Relaxed crystal structures

Yb2Pd2Cd (P4/mbm), relaxed in r2SCAN:
{"group": "P4/mbm", "cell": {"a": 7.552, "c": 3.803}, "sites": [["Yb", "4g", 0.1681, 0.6681, 0], ["Pd", "4h", 0.3678, 0.8678, 0.5], ["Cd", "2b", 0, 0, 0.5]]}

Ba2Pd2Cd (Immm), relaxed in r2SCAN:
{"group": "Immm", "cell": {"a": 4.765, "b": 6.055, "c": 9.724}, "sites": [["Ba", "4j", 0.5, 0, 0.3035], ["Pd", "4h", 0, 0.2466, 0.5], ["Cd", "2a", 0, 0, 0]]}

Cs2Pd2Pt (R-3m), relaxed in r2SCAN:
{"group": "R-3m", "cell": {"a": 4.565, "c": 34.196}, "sites": [["Cs", "6c", 0, 0, 0.2508], ["Pd", "6c", 0, 0, 0.3416], ["Pt", "3a", 0, 0, 0]]}

Rb2Pd2Pt (R-3m), relaxed in r2SCAN:
{"group": "R-3m", "cell": {"a": 4.528, "c": 31.78}, "sites": [["Rb", "6c", 0, 0, 0.2475], ["Pd", "6c", 0, 0, 0.3438], ["Pt", "3a", 0, 0, 0]]}

Cs2Pd2Pt (P-3m1), relaxed in r2SCAN:
{"group": "P-3m1", "cell": {"a": 4.564, "c": 11.387}, "sites": [["Cs", "2d", "1/3", "2/3", 0.2481], ["Pd", "2d", "1/3", "2/3", 0.975], ["Pt", "1a", 0, 0, 0]]}

Cs2Pd2Pt (P3m1), relaxed in r2SCAN:
{"group": "P3m1", "cell": {"a": 4.572, "c": 11.422}, "sites": [["Cs", "1b", "1/3", "2/3", 0.248], ["Cs", "1c", "2/3", "1/3", 0.748], ["Pt", "1b", "1/3", "2/3", 0.9769], ["Pd", "1c", "2/3", "1/3", 0.0193], ["Pd", "1a", 0, 0, -0.0099]]}

Ba2Pd2Al (Fdd2), relaxed in r2SCAN:
{"group": "Fdd2", "cell": {"a": 11.022, "b": 15.731, "c": 6.305}, "sites": [["Ba", "16b", 0.1704, 0.0504, 0.51], ["Pd", "16b", 0.1575, 0.12, 0.0201], ["Al", "8a", 0, 0, -0.0273]]}

Ba2Pd2Zn (C2/c), relaxed in r2SCAN:
{"group": "C2/c", "cell": {"a": 10.397, "b": 6.239, "c": 8.378, "beta": 103.43}, "sites": [["Ba", "8f", 0.3492, 0.1349, 0.3504], ["Pd", "8f", 0.1234, 0.1264, 0.0055], ["Zn", "4e", 0, 0.1135, 0.25]]}

Rb2Pd2Pt (C2/m), relaxed in r2SCAN:
{"group": "C2/m", "cell": {"a": 4.574, "b": 7.955, "c": 10.725, "beta": 96.2}, "sites": [["Rb", "4i", 0.6882, 0, 0.2649], ["Pd", "4g", 0, 0.3302, 0], ["Pt", "2a", 0, 0, 0]]}

Rb2Pd2Pt (P-3m1), relaxed in r2SCAN:
{"group": "P-3m1", "cell": {"a": 4.529, "c": 10.574}, "sites": [["Rb", "2d", "1/3", "2/3", 0.2582], ["Pd", "2d", "1/3", "2/3", 0.9691], ["Pt", "1a", 0, 0, 0]]}
